Relaxed point defects in MgNa2Nb4O8 (P2/m)

Each is one defect in a periodic cell, named by the atoms that it adds and removes. Nearby atoms may have rearranged, and its site needn't be the most stable one. Unless it was free, the lattice is the bulk crystal's, which may come from another functional.

Nb in place of one O atom (Mg6Na12Nb25O47, charge +1), loosely relaxed in r2SCAN:
90
Lattice="-10.1348 0 0.0108 -5.0674 8.8322 0.0054 0.1281 0 -11.0545" pbc="T T T"
Mg -0.138 0.046 -11.01
Mg -4.737 0.054 -11.033
Mg -9.994 2.944 -11.039
Mg -4.932 2.947 -11.032
Mg -5.131 5.838 -11.041
Mg -9.888 5.854 -11.035
Nb -12.732 7.708 -10.65
O -10.867 1.508 -9.798
O -5.669 1.465 -9.785
O -10.793 4.416 -9.785
O -5.759 4.397 -9.788
O -3.317 5.867 -9.81
O -10.777 7.335 -9.833
O -5.836 7.297 -9.784
O -3.348 2.945 -9.689
O -8.418 2.963 -9.72
O -8.419 5.887 -9.661
O -8.388 8.823 -9.653
Nb -9.161 1.429 -8.463
Nb -6.684 2.929 -8.456
Nb -1.598 2.935 -8.442
Nb -9.188 4.387 -8.358
Nb -4.126 4.407 -8.382
Nb -11.716 5.838 -8.402
Nb -6.693 5.872 -8.412
Nb -4.123 7.325 -8.435
Nb -11.69 8.828 -8.427
Nb -6.669 8.83 -8.417
Nb -4.102 1.486 -8.348
Nb -9.176 7.356 -8.331
O -0.749 1.449 -7.121
O -5.824 1.531 -7.079
O -8.331 2.905 -7.09
O -3.264 2.963 -7.059
O -10.894 4.378 -7.062
O -5.835 4.409 -7.097
O -13.383 5.865 -7.066
O -10.901 7.303 -7.054
O -5.87 7.372 -7.094
O -13.391 8.788 -7.131
O -3.272 0.001 -7.041
O -8.352 5.869 -7.036
Na -10.054 -0.001 -5.563
Na -7.533 1.46 -5.557
Na -4.996 5.905 -5.557
Na -5.017 0.013 -5.537
Na -2.457 1.489 -5.539
Na -10.056 2.926 -5.547
Na -4.997 2.964 -5.528
Na -12.596 4.431 -5.515
Na -7.536 4.396 -5.537
Na -10.073 5.876 -5.509
Na -12.606 7.36 -5.531
Na -7.543 7.364 -5.526
O -6.739 0.017 -3.952
O -1.659 0.017 -3.998
O -9.233 1.495 -3.96
O -6.735 2.945 -3.974
O -1.667 2.981 -3.979
O -6.729 5.901 -3.988
O -4.176 1.491 -3.945
O -9.245 4.433 -3.94
O -4.162 4.434 -3.944
O -11.808 5.918 -3.942
O -14.298 7.375 -3.933
O -9.247 7.378 -3.945
Nb -10.956 1.504 -2.692
Nb -5.887 1.493 -2.656
Nb -5.886 4.422 -2.686
Nb -10.95 7.38 -2.651
Nb -5.889 7.376 -2.688
Nb -8.419 0.038 -2.616
Nb -3.334 0.019 -2.634
Nb -8.402 2.964 -2.606
Nb -3.33 2.963 -2.604
Nb -10.959 4.444 -2.649
Nb -13.477 5.897 -2.589
Nb -8.399 5.904 -2.62
O -1.616 0.016 -1.396
O -11.715 2.961 -1.357
O -6.649 2.964 -1.357
O -6.675 5.907 -1.384
O -9.358 1.502 -1.292
O -4.246 1.493 -1.27
O -9.323 4.432 -1.267
O -4.285 4.436 -1.262
O -11.736 5.965 -1.264
O -9.31 7.38 -1.26
O -6.688 0.001 -1.243
O -4.269 7.39 -1.19

Nb in place of one O atom (Mg6Na12Nb25O47, charge +3, atomic moments summing to 1.7 μB), loosely relaxed in r2SCAN:
90
Lattice="-10.1348 0 0.0108 -5.0674 8.8322 0.0054 0.1281 0 -11.0545" pbc="T T T"
Mg -10.243 3 -11.034
Mg -4.772 2.973 -11.035
Mg -10.013 5.877 -11.026
Mg -4.949 5.875 -11.039
Mg -9.765 8.765 -11.026
Mg -5.245 8.785 -11.029
Nb -7.58 1.274 -10.841
O -10.875 1.49 -9.76
O -5.707 1.471 -9.831
O -8.421 2.924 -9.776
O -10.834 4.425 -9.755
O -5.731 4.397 -9.766
O -5.774 7.333 -9.765
O -10.772 7.369 -9.757
O -8.429 5.882 -9.663
O -3.366 5.884 -9.682
O -3.339 2.934 -9.641
O -8.387 8.831 -9.63
Nb -9.208 1.465 -8.38
Nb -1.62 2.943 -8.401
Nb -6.659 2.967 -8.404
Nb -9.197 4.416 -8.364
Nb -11.75 5.889 -8.428
Nb -6.678 5.878 -8.425
Nb -14.256 7.355 -8.384
Nb -11.704 8.81 -8.398
Nb -6.678 8.828 -8.397
Nb -4.107 1.466 -8.327
Nb -4.126 4.426 -8.345
Nb -9.182 7.34 -8.328
O -8.332 0.006 -7.094
O -5.849 1.478 -7.073
O -0.778 1.455 -7.089
O -8.331 2.931 -7.076
O -10.902 4.411 -7.085
O -5.839 4.424 -7.076
O -13.409 5.905 -7.057
O -8.342 5.857 -7.052
O -10.905 7.32 -7.067
O -5.822 7.356 -7.095
O -3.285 2.942 -7.039
O -8.347 8.822 -7.03
Na -7.549 1.457 -5.503
Na -2.479 1.458 -5.506
Na -10.072 2.927 -5.515
Na -5.02 2.936 -5.492
Na -7.546 4.39 -5.497
Na -2.479 4.42 -5.509
Na -10.08 5.865 -5.495
Na -5.011 5.876 -5.506
Na -7.543 7.33 -5.502
Na -12.614 7.355 -5.505
Na -10.089 8.809 -5.493
Na -5.001 8.816 -5.523
O -1.674 2.929 -3.977
O -6.739 8.81 -3.974
O -9.247 1.452 -3.923
O -4.194 1.452 -3.939
O -6.754 2.919 -3.929
O -9.247 4.4 -3.922
O -4.194 4.398 -3.918
O -6.75 5.846 -3.944
O -11.82 5.887 -3.94
O -9.262 7.332 -3.919
O -4.185 7.328 -3.932
O -11.822 8.812 -3.927
Nb -5.888 1.449 -2.653
Nb -0.844 1.455 -2.686
Nb -10.972 4.406 -2.664
Nb -5.905 7.322 -2.672
Nb -8.429 2.939 -2.592
Nb -3.345 2.925 -2.616
Nb -5.903 4.387 -2.63
Nb -8.413 5.863 -2.579
Nb -3.35 5.867 -2.583
Nb -10.968 7.332 -2.632
Nb -13.504 8.788 -2.6
Nb -8.416 8.808 -2.622
O -11.766 2.918 -1.368
O -6.713 8.817 -1.384
O -4.253 1.449 -1.254
O -4.263 4.401 -1.252
O -11.732 5.865 -1.33
O -6.667 5.869 -1.339
O -9.327 7.332 -1.251
O -6.693 0.009 -1.221
O -9.363 1.447 -1.159
O -6.691 2.849 -1.226
O -9.37 4.385 -1.238
O -4.309 7.35 -1.249

Nb in place of one O atom (Mg6Na12Nb25O47, charge +5), loosely relaxed in r2SCAN:
90
Lattice="-10.1348 0 0.0108 -5.0674 8.8322 0.0054 0.1281 0 -11.0545" pbc="T T T"
Mg -4.683 0.077 -11.021
Mg -0.217 0.057 -11.035
Mg -10.018 2.957 -11.025
Mg -4.954 2.957 -11.026
Mg -9.741 5.839 -11.021
Mg -5.228 5.835 -11.03
Nb -12.562 7.364 -11.019
O -10.773 7.377 -9.865
O -5.717 1.472 -9.771
O -10.78 4.447 -9.768
O -5.779 4.415 -9.752
O -3.357 5.913 -9.835
O -5.801 7.362 -9.767
O -10.828 1.505 -9.742
O -8.432 2.947 -9.657
O -3.358 2.958 -9.67
O -3.312 0.019 -9.63
O -8.379 5.909 -9.621
Nb -6.668 0.027 -8.437
Nb -1.609 0.017 -8.397
Nb -9.2 1.513 -8.358
Nb -6.675 2.95 -8.428
Nb -1.61 2.969 -8.434
Nb -4.13 4.429 -8.386
Nb -11.73 5.89 -8.431
Nb -6.678 5.905 -8.387
Nb -14.249 7.401 -8.401
Nb -4.123 1.514 -8.339
Nb -9.188 4.418 -8.333
Nb -9.174 7.379 -8.335
O -8.329 0.004 -7.093
O -10.894 1.495 -7.086
O -5.841 1.498 -7.09
O -8.345 2.941 -7.054
O -3.273 2.99 -7.075
O -10.914 4.432 -7.092
O -5.825 4.433 -7.098
O -13.396 5.918 -7.102
O -10.924 7.376 -7.107
O -5.818 7.384 -7.097
O -3.288 0.017 -7.049
O -8.357 5.909 -7.042
Na -10.063 0.017 -5.51
Na -5.033 0.019 -5.503
Na -7.546 1.473 -5.503
Na -2.482 1.506 -5.509
Na -10.085 2.967 -5.495
Na -5.014 2.965 -5.505
Na -12.617 4.45 -5.497
Na -7.546 4.419 -5.502
Na -10.096 5.905 -5.495
Na -4.994 5.91 -5.521
Na -12.617 7.377 -5.498
Na -7.545 7.38 -5.506
O -1.674 0.017 -3.969
O -6.735 5.904 -3.963
O -6.765 0.006 -3.901
O -9.253 1.496 -3.908
O -4.204 1.492 -3.908
O -6.754 2.934 -3.93
O -1.688 2.986 -3.94
O -9.267 4.429 -3.903
O -4.184 4.432 -3.904
O -11.83 5.91 -3.893
O -14.309 7.37 -3.881
O -9.273 7.375 -3.922
Nb -0.844 1.504 -2.675
Nb -5.91 4.408 -2.667
Nb -5.928 7.381 -2.674
Nb -8.442 0.039 -2.579
Nb -3.354 0.015 -2.627
Nb -5.904 1.492 -2.624
Nb -8.418 2.956 -2.573
Nb -3.356 2.961 -2.579
Nb -10.962 4.418 -2.621
Nb -8.41 5.904 -2.619
Nb -3.358 5.885 -2.567
Nb -10.955 7.371 -2.623
O -1.663 0.011 -1.397
O -6.711 5.908 -1.385
O -4.256 1.497 -1.261
O -11.735 2.953 -1.334
O -6.671 2.963 -1.339
O -9.318 4.417 -1.257
O -6.696 0.005 -1.171
O -9.384 1.471 -1.23
O -4.316 4.444 -1.238
O -11.727 5.899 -1.185
O -9.315 7.376 -1.245
O -4.333 7.392 -1.139

Nb in place of one O atom (Mg6Na12Nb25O47, charge -1), loosely relaxed in r2SCAN:
90
Lattice="-10.1348 0 0.0108 -5.0674 8.8322 0.0054 0.1281 0 -11.0545" pbc="T T T"
Mg -0.131 0.016 -11.01
Mg -4.721 0.051 -11.031
Mg -4.93 2.944 -11.043
Mg -5.163 5.83 -11.031
Mg -9.881 5.861 -11.033
Nb -12.725 7.714 -10.863
O -10.872 1.511 -9.801
O -5.661 1.481 -9.793
O -10.795 4.422 -9.792
O -5.769 4.39 -9.783
O -3.336 5.869 -9.809
O -5.858 7.296 -9.773
O -10.758 7.352 -9.847
O -3.351 2.946 -9.69
O -8.423 2.979 -9.722
O -8.413 5.888 -9.659
O -8.379 8.83 -9.648
Nb -9.166 1.443 -8.46
Nb -6.693 2.926 -8.451
Nb -11.705 8.816 -8.478
Nb -1.592 0.002 -8.414
Nb -1.604 2.942 -8.442
Nb -9.197 4.399 -8.356
Nb -4.126 4.413 -8.383
Nb -11.739 5.865 -8.415
Nb -6.693 5.877 -8.399
Nb -14.239 7.328 -8.449
Nb -4.109 1.487 -8.346
Nb -9.185 7.359 -8.333
O -5.835 1.524 -7.077
O -0.76 1.456 -7.109
O -8.336 2.918 -7.079
O -3.267 2.964 -7.053
O -10.909 4.394 -7.067
O -5.837 4.412 -7.087
O -13.395 5.865 -7.055
O -10.906 7.316 -7.051
O -5.858 7.378 -7.082
O -13.388 8.798 -7.145
O -3.278 0.005 -7.034
O -8.359 5.872 -7.026
Na -10.071 2.947 -5.555
Na -10.031 0.014 -5.531
Na -5.029 0.014 -5.539
Na -7.555 1.451 -5.533
Na -2.454 1.49 -5.536
Na -5.001 2.965 -5.531
Na -12.6 4.441 -5.512
Na -7.54 4.394 -5.535
Na -10.089 5.883 -5.513
Na -4.987 5.918 -5.543
Na -12.61 7.375 -5.519
Na -7.541 7.367 -5.531
O -1.662 0.011 -4.018
O -4.171 1.492 -3.97
O -9.273 1.557 -3.997
O -6.729 2.943 -3.995
O -1.67 2.99 -3.995
O -9.251 4.436 -3.96
O -4.162 4.437 -3.954
O -6.724 5.896 -4.014
O -9.242 7.373 -3.969
O -6.741 0 -3.918
O -11.812 5.92 -3.931
O -14.257 7.39 -3.874
Nb -10.952 1.49 -2.7
Nb -5.876 1.497 -2.662
Nb -5.889 4.417 -2.695
Nb -5.898 7.381 -2.692
Nb -3.325 0.015 -2.648
Nb -8.404 2.945 -2.625
Nb -3.322 2.962 -2.615
Nb -10.955 4.44 -2.65
Nb -13.482 5.891 -2.554
Nb -8.396 5.891 -2.638
Nb -10.917 7.377 -2.643
Nb -13.419 8.804 -2.422
O -1.633 0.016 -1.392
O -11.714 2.963 -1.355
O -6.645 2.964 -1.362
O -6.711 5.877 -1.39
O -9.367 1.523 -1.275
O -4.216 1.508 -1.276
O -9.319 4.426 -1.271
O -4.29 4.413 -1.259
O -9.272 7.367 -1.264
O -6.486 0.039 -1.22
O -11.709 5.957 -1.24
O -4.446 7.223 -1.134
Mg -10.126 2.944 0.01

Nb in place of one O atom (Mg6Na12Nb25O47, charge -3), loosely relaxed in r2SCAN:
90
Lattice="-10.1348 0 0.0108 -5.0674 8.8322 0.0054 0.1281 0 -11.0545" pbc="T T T"
Mg 0.073 0.031 -10.985
Mg -10.061 2.911 -10.974
Mg -9.918 5.794 -11.036
Mg -4.848 5.983 -11.042
O -5.605 1.474 -10.045
O -5.609 4.609 -9.945
O -10.678 7.17 -9.938
O -10.857 1.47 -9.773
O -10.796 4.377 -9.799
O -5.728 7.398 -9.801
O -8.517 0.055 -9.716
O -8.517 2.889 -9.708
O -3.277 2.99 -9.75
O -8.377 5.816 -9.722
O -3.309 5.958 -9.724
O -8.351 8.788 -9.742
Nb -6.561 2.989 -8.804
Nb -11.637 8.793 -8.794
Nb -11.721 5.884 -8.478
Nb -6.657 5.89 -8.483
Nb -4.138 1.473 -8.387
Nb -1.615 2.949 -8.439
Nb -4.085 4.451 -8.439
Nb -9.15 7.325 -8.432
Nb -6.687 8.827 -8.434
Nb -9.215 1.467 -8.269
Nb -9.177 4.372 -8.336
Nb -14.243 7.404 -8.33
O -5.809 4.431 -7.207
O -10.877 7.346 -7.199
O -0.85 1.471 -7.066
O -3.262 2.984 -7.081
O -10.931 4.443 -7.064
O -13.386 5.906 -7.056
O -8.319 5.87 -7.058
O -5.864 7.335 -7.072
O -8.331 8.789 -7.073
Nb -6.709 1.483 -7.043
O -8.591 0.026 -6.796
O -8.587 2.918 -6.81
Na -2.554 1.471 -5.57
Na -7.48 4.351 -5.597
Na -12.603 4.455 -5.552
Na -10.042 5.869 -5.578
Na -4.974 5.908 -5.586
Na -7.536 7.322 -5.556
Na -12.547 7.424 -5.59
Na -10.225 2.956 -5.475
Na -4.922 3.023 -5.535
Na -9.993 8.748 -5.532
Na -5.164 8.817 -5.476
Na -7.863 1.464 -5.066
O -1.68 0.01 -3.965
O -1.68 2.936 -3.968
O -4.152 4.435 -3.967
O -11.772 5.902 -3.992
O -6.706 5.878 -3.995
O -9.218 7.338 -3.958
O -4.165 1.469 -3.938
O -6.74 2.946 -3.911
O -9.211 4.387 -3.925
O -14.276 7.388 -3.918
O -11.805 8.828 -3.902
O -9.344 1.47 -3.794
Nb -10.938 4.414 -2.663
Nb -5.864 4.417 -2.662
Nb -10.93 7.349 -2.656
Nb -5.869 7.356 -2.669
Nb -5.864 1.47 -2.633
Nb -0.853 1.468 -2.607
Nb -3.325 2.949 -2.615
Nb -13.438 5.897 -2.605
Nb -8.372 5.873 -2.61
Nb -8.39 8.819 -2.608
Nb -8.395 2.947 -2.521
Nb -13.462 8.824 -2.514
O -11.692 5.876 -1.357
O -6.626 5.897 -1.364
O -4.206 1.471 -1.291
O -11.739 2.965 -1.324
O -6.605 2.964 -1.319
O -4.216 4.444 -1.289
O -9.282 7.331 -1.284
O -11.673 8.809 -1.315
O -6.671 8.807 -1.33
O -9.36 1.473 -1.192
O -9.317 4.409 -1.245
O -4.251 7.369 -1.247
Mg -4.917 2.994 -0.009
Mg -9.992 8.779 0

Nb in place of one O atom (Mg6Na12Nb25O47, charge +2, atomic moments summing to 0.8 μB), loosely relaxed in r2SCAN:
90
Lattice="-10.1348 0 0.0108 -5.0674 8.8322 0.0054 0.1281 0 -11.0545" pbc="T T T"
Mg -10.219 2.99 -11.031
Mg -4.802 2.968 -11.029
Mg -10.006 5.877 -11.02
Mg -4.95 5.878 -11.035
Mg -9.779 8.767 -11.015
Mg -5.239 8.799 -11.007
Nb -7.619 1.145 -10.715
O -5.699 1.492 -9.819
O -0.782 1.515 -9.77
O -8.412 2.914 -9.786
O -10.826 4.427 -9.764
O -5.732 4.404 -9.77
O -5.794 7.329 -9.777
O -10.743 7.362 -9.757
O -8.421 5.879 -9.666
O -3.36 5.882 -9.701
O -3.322 0.002 -9.635
O -3.349 2.941 -9.645
Nb -9.232 1.473 -8.401
Nb -6.65 2.973 -8.402
Nb -1.629 2.958 -8.401
Nb -9.194 4.415 -8.365
Nb -11.749 5.897 -8.436
Nb -6.673 5.884 -8.424
Nb -14.243 7.385 -8.424
Nb -11.686 8.827 -8.404
Nb -6.683 8.83 -8.397
Nb -4.106 1.473 -8.317
Nb -4.125 4.439 -8.35
Nb -9.173 7.339 -8.324
O -8.334 0.024 -7.116
O -5.845 1.516 -7.057
O -0.793 1.458 -7.087
O -8.327 2.934 -7.077
O -10.901 4.416 -7.082
O -5.835 4.435 -7.068
O -13.404 5.92 -7.071
O -10.897 7.299 -7.063
O -5.813 7.365 -7.102
O -3.285 2.957 -7.029
O -8.335 5.854 -7.043
O -8.344 8.822 -7.018
Na -7.551 1.459 -5.513
Na -2.484 1.461 -5.506
Na -10.073 2.926 -5.525
Na -5.017 2.944 -5.49
Na -12.611 4.43 -5.506
Na -7.543 4.386 -5.501
Na -10.075 5.862 -5.498
Na -5.004 5.883 -5.52
Na -7.537 7.33 -5.507
Na -12.613 7.362 -5.524
Na -10.094 8.811 -5.503
Na -5.001 8.818 -5.537
O -1.675 2.928 -3.977
O -6.742 8.808 -3.976
O -9.248 1.45 -3.926
O -4.196 1.449 -3.934
O -6.755 2.912 -3.927
O -9.246 4.392 -3.922
O -4.193 4.394 -3.92
O -6.749 5.843 -3.948
O -11.82 5.885 -3.945
O -9.262 7.332 -3.92
O -4.184 7.327 -3.939
O -11.823 8.81 -3.928
Nb -0.841 1.448 -2.682
Nb -10.971 4.402 -2.663
Nb -5.905 7.32 -2.674
Nb -5.895 1.445 -2.642
Nb -8.426 2.928 -2.581
Nb -3.345 2.921 -2.611
Nb -5.905 4.38 -2.63
Nb -8.412 5.859 -2.581
Nb -3.35 5.862 -2.585
Nb -10.971 7.33 -2.631
Nb -13.507 8.785 -2.598
Nb -8.417 8.806 -2.617
O -11.76 2.916 -1.364
O -6.709 8.811 -1.378
O -11.731 5.862 -1.33
O -6.667 5.865 -1.341
O -4.309 7.341 -1.259
O -6.706 0.001 -1.216
O -9.355 1.438 -1.17
O -4.253 1.445 -1.25
O -6.691 2.844 -1.234
O -9.368 4.386 -1.239
O -4.266 4.396 -1.25
O -9.327 7.332 -1.249

Nb in place of one O atom (Mg6Na12Nb25O47, charge +4, atomic moments summing to 0.9 μB), loosely relaxed in r2SCAN:
90
Lattice="-10.1348 0 0.0108 -5.0674 8.8322 0.0054 0.1281 0 -11.0545" pbc="T T T"
Mg -0.208 0.045 -11.043
Mg -4.682 0.072 -11.024
Mg -10.023 2.956 -11.03
Mg -4.945 2.959 -11.033
Mg -5.202 5.838 -11.043
Mg -9.783 5.851 -11.025
Nb -12.591 7.483 -10.911
O -10.829 1.501 -9.752
O -5.703 1.469 -9.767
O -10.785 4.443 -9.761
O -5.768 4.414 -9.757
O -3.352 5.923 -9.819
O -10.753 7.367 -9.842
O -5.803 7.352 -9.766
O -8.431 2.944 -9.667
O -3.355 2.957 -9.669
O -3.306 0.013 -9.629
O -8.389 5.908 -9.627
Nb -6.636 0.034 -8.428
Nb -1.601 0.013 -8.4
Nb -9.187 1.493 -8.377
Nb -6.676 2.948 -8.434
Nb -1.607 2.962 -8.433
Nb -4.123 4.43 -8.385
Nb -11.717 5.885 -8.42
Nb -6.68 5.898 -8.393
Nb -14.262 7.391 -8.398
Nb -4.111 1.504 -8.337
Nb -9.184 4.419 -8.338
Nb -9.169 7.379 -8.325
O -10.884 1.488 -7.086
O -5.837 1.507 -7.082
O -8.342 2.932 -7.06
O -3.269 2.987 -7.067
O -10.908 4.424 -7.083
O -5.824 4.429 -7.098
O -13.391 5.918 -7.092
O -10.922 7.36 -7.086
O -5.826 7.381 -7.092
O -13.39 8.828 -7.094
O -3.275 0.015 -7.039
O -8.351 5.9 -7.034
Na -10.065 0.018 -5.515
Na -5.029 0.02 -5.499
Na -7.548 1.473 -5.507
Na -2.478 1.506 -5.507
Na -10.081 2.962 -5.494
Na -5.014 2.968 -5.502
Na -12.614 4.448 -5.495
Na -7.548 4.411 -5.502
Na -10.092 5.898 -5.487
Na -5 5.908 -5.523
Na -12.616 7.377 -5.498
Na -7.548 7.377 -5.501
O -1.678 0.016 -3.978
O -6.749 5.901 -3.971
O -6.765 0.012 -3.918
O -9.255 1.495 -3.916
O -4.205 1.492 -3.919
O -6.757 2.936 -3.938
O -1.685 2.983 -3.944
O -9.272 4.427 -3.906
O -4.182 4.433 -3.923
O -11.829 5.911 -3.91
O -14.316 7.375 -3.913
O -9.281 7.373 -3.926
Nb -0.846 1.497 -2.674
Nb -5.91 4.418 -2.669
Nb -5.916 7.37 -2.679
Nb -8.444 0.029 -2.588
Nb -3.359 0.017 -2.628
Nb -5.907 1.489 -2.626
Nb -8.421 2.956 -2.571
Nb -3.352 2.964 -2.584
Nb -10.979 4.43 -2.615
Nb -8.423 5.899 -2.613
Nb -3.37 5.888 -2.586
Nb -10.973 7.372 -2.623
O -1.663 0.004 -1.397
O -6.713 5.909 -1.381
O -4.259 1.498 -1.259
O -11.74 2.952 -1.332
O -6.669 2.964 -1.337
O -6.708 0.003 -1.173
O -9.385 1.465 -1.229
O -9.331 4.421 -1.247
O -4.31 4.446 -1.245
O -11.764 5.954 -1.181
O -9.323 7.379 -1.248
O -4.315 7.392 -1.154

O in place of one Na atom (Mg6Na11Nb24O49, charge -3), loosely relaxed in r2SCAN:
90
Lattice="-10.1348 0 0.0108 -5.0674 8.8322 0.0054 0.1281 0 -11.0545" pbc="T T T"
Mg -10.03 8.83 -11.042
O -10.849 1.486 -9.854
O -5.781 7.346 -9.859
O -8.446 0 -9.757
O -5.765 1.482 -9.812
O -10.848 4.433 -9.81
O -5.778 4.398 -9.816
O -10.833 7.348 -9.806
O -3.412 0.001 -9.726
O -8.457 2.955 -9.716
O -3.416 2.959 -9.716
O -8.484 5.874 -9.714
O -3.391 5.882 -9.719
Nb -6.692 0.002 -8.5
Nb -1.652 0.002 -8.524
Nb -1.664 2.969 -8.513
Nb -6.732 5.867 -8.511
Nb -9.23 1.469 -8.426
Nb -4.16 1.478 -8.38
Nb -6.719 2.938 -8.45
Nb -9.24 4.409 -8.371
Nb -4.171 4.428 -8.376
Nb -11.788 5.898 -8.443
Nb -9.227 7.358 -8.376
Nb -4.164 7.369 -8.427
O -0.85 1.524 -7.305
O -5.928 7.308 -7.307
O -8.305 0.005 -7.243
O -5.889 1.467 -7.097
O -8.391 2.917 -7.076
O -3.299 2.938 -7.078
O -10.952 4.4 -7.101
O -5.887 4.434 -7.108
O -8.365 5.892 -7.073
O -3.324 5.915 -7.08
O -10.955 7.367 -7.094
O -8.355 8.831 -7.091
Na -7.814 1.298 -5.506
Na -2.147 1.266 -5.545
Na -10.066 2.509 -5.517
Na -5.003 2.956 -5.513
Na -7.541 4.42 -5.517
Na -2.478 4.412 -5.52
Na -10.074 5.875 -5.51
Na -5.006 6.346 -5.524
Na -12.902 7.545 -5.499
Na -7.234 7.542 -5.537
Na -10.063 8.83 -5.504
O -5.063 8.799 -5.413
O -6.716 2.944 -3.968
O -1.633 2.911 -3.981
O -11.78 5.88 -3.957
O -6.699 5.911 -3.974
O -4.15 1.464 -3.927
O -9.197 4.404 -3.932
O -4.13 4.417 -3.933
O -9.215 7.36 -3.927
O -11.795 8.828 -3.949
O -6.885 8.827 -3.782
O -9.123 1.569 -3.746
O -14.186 7.245 -3.732
Nb -10.922 1.447 -2.654
Nb -5.872 1.475 -2.654
Nb -10.911 4.394 -2.663
Nb -5.844 4.424 -2.668
Nb -5.853 7.371 -2.66
Nb -3.3 2.926 -2.59
Nb -8.369 5.898 -2.586
Nb -10.935 7.346 -2.649
Nb -8.348 2.974 -2.525
Nb -13.413 5.841 -2.516
Nb -13.438 8.825 -2.547
Nb -8.421 8.827 -2.514
O -11.687 2.927 -1.333
O -6.607 2.965 -1.315
O -11.669 5.858 -1.311
O -6.621 5.894 -1.337
O -11.7 8.827 -1.312
O -6.628 8.827 -1.306
O -9.31 1.476 -1.207
O -4.27 1.482 -1.214
O -9.309 4.432 -1.214
O -4.242 4.391 -1.217
O -9.336 7.344 -1.207
O -4.243 7.347 -1.211
Mg -10.143 2.947 -0.002
Mg -5.075 2.945 0.005
Mg -10.141 5.883 0.011
Mg -5.077 5.881 -0.006
Mg -5.069 8.83 -0.014

O in place of one Na atom (Mg6Na11Nb24O49, charge -2, atomic moments summing to 0.8 μB), loosely relaxed in r2SCAN:
90
Lattice="-10.1348 0 0.0108 -5.0674 8.8322 0.0054 0.1281 0 -11.0545" pbc="T T T"
Mg -10.018 8.83 -11.042
O -5.777 7.344 -9.851
O -8.441 -0.001 -9.752
O -10.845 1.487 -9.844
O -5.763 1.477 -9.809
O -10.843 4.431 -9.804
O -5.775 4.396 -9.81
O -10.83 7.35 -9.802
O -3.407 0 -9.721
O -8.452 2.957 -9.71
O -3.409 2.955 -9.712
O -8.476 5.874 -9.709
O -3.385 5.874 -9.715
Nb -6.694 0 -8.494
Nb -1.648 0.001 -8.52
Nb -1.658 2.963 -8.504
Nb -6.724 5.872 -8.501
Nb -9.224 1.469 -8.423
Nb -4.158 1.477 -8.379
Nb -6.712 2.938 -8.448
Nb -9.235 4.412 -8.369
Nb -4.167 4.421 -8.374
Nb -11.781 5.893 -8.442
Nb -9.223 7.355 -8.374
Nb -4.157 7.365 -8.428
O -0.842 1.516 -7.282
O -5.912 7.317 -7.282
O -8.31 0 -7.223
O -5.885 1.464 -7.098
O -8.384 2.919 -7.075
O -3.294 2.934 -7.075
O -10.947 4.397 -7.097
O -5.881 4.435 -7.103
O -8.359 5.893 -7.07
O -3.318 5.91 -7.08
O -10.953 7.365 -7.095
O -8.354 8.83 -7.089
Na -7.771 1.33 -5.508
Na -2.219 1.308 -5.539
Na -10.074 2.591 -5.517
Na -5.006 2.954 -5.521
Na -7.543 4.418 -5.52
Na -2.478 4.411 -5.525
Na -10.076 5.876 -5.517
Na -5.011 6.251 -5.523
Na -12.853 7.506 -5.5
Na -7.295 7.511 -5.533
Na -10.072 8.829 -5.515
O -5.059 8.803 -5.523
O -6.728 2.937 -3.973
O -1.636 2.917 -3.969
O -11.794 5.892 -3.965
O -6.704 5.91 -3.962
O -4.135 1.462 -3.94
O -9.206 4.395 -3.938
O -4.14 4.43 -3.94
O -9.201 7.365 -3.937
O -11.799 8.83 -3.947
O -9.178 1.505 -3.77
O -14.243 7.315 -3.756
O -6.785 8.83 -3.8
Nb -5.866 1.474 -2.665
Nb -10.92 4.406 -2.665
Nb -5.852 4.416 -2.67
Nb -10.93 7.349 -2.659
Nb -10.931 1.463 -2.61
Nb -3.308 2.934 -2.594
Nb -8.376 5.892 -2.589
Nb -5.864 7.359 -2.614
Nb -8.365 2.955 -2.543
Nb -13.431 5.865 -2.535
Nb -13.44 8.828 -2.524
Nb -8.396 8.827 -2.536
O -11.701 2.955 -1.323
O -6.615 2.954 -1.332
O -11.68 5.872 -1.327
O -6.636 5.869 -1.327
O -11.684 8.829 -1.32
O -6.644 8.829 -1.281
O -9.308 1.484 -1.191
O -4.262 1.478 -1.233
O -9.312 4.431 -1.23
O -4.245 4.396 -1.234
O -9.329 7.35 -1.226
O -4.241 7.343 -1.195
Mg -5.076 2.94 0.006
Mg -10.14 2.958 0.01
Mg -10.142 5.888 0.011
Mg -5.074 5.871 0.005
Mg -5.071 8.83 0.006
